Relaxed structures from a DFT study of the reaction SiH2CH3* → SiH* + CH4(g) (elimination from an adsorbed fragment; the group's CH3 leaves with one of its own H atoms) at two bonded surface atoms (Si-SiH2CH3 and Si-H) on otherwise H-covered Si(110)

They can include metastable forms and reference structures, such as a clean host or a free molecule. Learned potentials proposed many of the starting structures, and made any amorphous part.

A slab (CH28Si61), relaxed in r2SCAN+rVV10 with the first 24 atoms held:
90
Lattice="11.5311 0 0 0 10.8716 0 0 0 27.5" pbc="T T F"
H 0 0.499 6
H 3.844 0.499 6
H 7.687 0.499 6
H 1.922 3.578 6
H 5.766 3.578 6
H 9.609 3.578 6
H 0 5.934 6
H 3.844 5.934 6
H 7.687 5.934 6
H 1.922 9.014 6
H 5.766 9.014 6
H 9.609 9.014 6
Si 0 1.359 7.217
Si 3.844 1.359 7.217
Si 7.687 1.359 7.217
Si 1.922 2.718 7.217
Si 5.766 2.718 7.217
Si 9.609 2.718 7.217
Si 0 6.795 7.217
Si 3.844 6.795 7.217
Si 7.687 6.795 7.217
Si 1.922 8.154 7.217
Si 5.766 8.154 7.217
Si 9.609 8.154 7.217
Si -0.001 -0.001 9.13
Si 3.845 0.001 9.128
Si 7.685 0.001 9.129
Si 1.922 4.079 9.128
Si 5.765 4.074 9.142
Si 9.608 4.078 9.128
Si -0.001 5.432 9.126
Si 3.845 5.433 9.129
Si 7.685 5.433 9.129
Si 1.923 9.514 9.13
Si 5.765 9.513 9.129
Si 9.607 9.514 9.13
Si -0.001 1.368 11.042
Si 3.845 1.366 11.043
Si 7.684 1.366 11.044
Si 1.923 2.723 11.047
Si 9.607 2.723 11.048
Si 3.844 6.788 11.049
Si 7.685 6.788 11.048
Si 11.53 6.788 11.044
Si 1.919 8.145 11.042
Si 5.765 8.147 11.043
Si 9.609 8.145 11.042
Si 5.765 2.728 11.081
Si 3.837 10.86 12.943
Si 7.691 10.861 12.944
Si 11.53 0.008 12.956
Si 1.922 4.078 12.971
Si 5.764 4.079 13.028
Si 9.606 4.078 12.972
Si 3.843 5.44 12.979
Si 7.686 5.44 12.979
Si 11.53 5.436 12.969
Si 1.913 9.513 12.951
Si 5.765 9.512 12.954
Si 9.616 9.514 12.951
Si 3.842 1.342 14.851
Si 7.685 1.342 14.854
Si 11.529 1.366 14.873
Si 1.928 2.7 14.873
Si 5.764 2.687 14.943
Si 9.599 2.699 14.874
Si -0.001 6.811 14.874
Si 3.836 6.83 14.872
Si 7.696 6.831 14.871
Si 1.913 8.164 14.869
Si 5.765 8.161 14.873
Si 9.618 8.165 14.868
H -0.001 0.487 16.083
H 3.81 0.451 16.052
H 7.714 0.451 16.055
H 1.938 3.568 16.09
H 9.588 3.567 16.093
H 11.53 5.943 16.092
H 3.822 5.969 16.091
H 7.713 5.971 16.09
H 1.907 9.041 16.08
H 5.764 9.043 16.081
H 9.622 9.043 16.079
Si 5.736 3.492 17.158
H 4.494 4.266 17.418
H 6.898 4.376 17.436
H 4.974 1.315 18.092
H 6.732 1.456 18.186
C 5.795 2.004 18.297
H 5.713 2.333 19.335

A slab (H24Si61), relaxed in r2SCAN+rVV10 with the first 24 atoms held:
85
Lattice="11.5311 0 0 0 10.8716 0 0 0 27.5" pbc="T T F"
H 0 0.499 6
H 3.844 0.499 6
H 7.687 0.499 6
H 1.922 3.578 6
H 5.766 3.578 6
H 9.609 3.578 6
H 0 5.934 6
H 3.844 5.934 6
H 7.687 5.934 6
H 1.922 9.014 6
H 5.766 9.014 6
H 9.609 9.014 6
Si 0 1.359 7.217
Si 3.844 1.359 7.217
Si 7.687 1.359 7.217
Si 1.922 2.718 7.217
Si 5.766 2.718 7.217
Si 9.609 2.718 7.217
Si 0 6.795 7.217
Si 3.844 6.795 7.217
Si 7.687 6.795 7.217
Si 1.922 8.154 7.217
Si 5.766 8.154 7.217
Si 9.609 8.154 7.217
Si 7.69 0 9.133
Si 1.919 4.08 9.129
Si 5.766 4.075 9.128
Si 9.612 4.071 9.135
Si 3.845 5.432 9.12
Si 7.689 5.433 9.129
Si 11.526 5.44 9.134
Si 1.92 9.515 9.133
Si 5.767 9.517 9.129
Si 9.608 9.515 9.128
Si 0 10.87 9.128
Si 3.843 10.87 9.131
Si 1.925 2.71 11.039
Si 5.769 2.705 11.039
Si 3.842 6.813 11.02
Si 7.686 6.801 11.041
Si 0.013 1.342 11.056
Si 3.843 1.346 11.056
Si 7.69 1.355 11.057
Si 9.618 2.706 11.054
Si 11.518 6.808 11.051
Si 1.915 8.155 11.054
Si 5.77 8.166 11.053
Si 9.595 8.175 11.058
Si 5.772 4.071 12.942
Si 3.852 5.401 12.889
Si 7.663 0.062 13.025
Si 1.91 4.069 12.953
Si 9.609 4.076 12.965
Si 7.691 5.438 12.952
Si 11.529 5.437 12.958
Si 1.942 9.469 13.008
Si 5.77 9.53 12.977
Si 9.591 9.551 12.978
Si 0.012 10.85 12.982
Si 3.834 10.868 12.991
Si 3.939 6.741 14.787
Si 3.835 1.407 14.869
Si 11.498 1.365 14.873
Si 7.592 1.497 14.926
Si 1.884 2.708 14.866
Si 9.587 2.733 14.89
Si 0.006 6.778 14.886
Si 7.748 6.805 14.862
Si 1.972 8.052 14.928
Si 5.818 8.133 14.871
Si 9.647 8.169 14.868
Si 5.656 2.879 14.959
H 4.223 5.722 15.996
H 11.514 0.502 16.094
H 3.85 0.552 16.098
H 7.595 0.612 16.132
H 1.837 3.6 16.062
H 9.655 3.627 16.087
H 7.779 5.941 16.077
H 11.479 5.898 16.093
H 2.023 8.913 16.147
H 5.743 8.966 16.108
H 9.632 9.019 16.097
Si 5.298 4.459 16.784
H 3.981 3.772 17.118
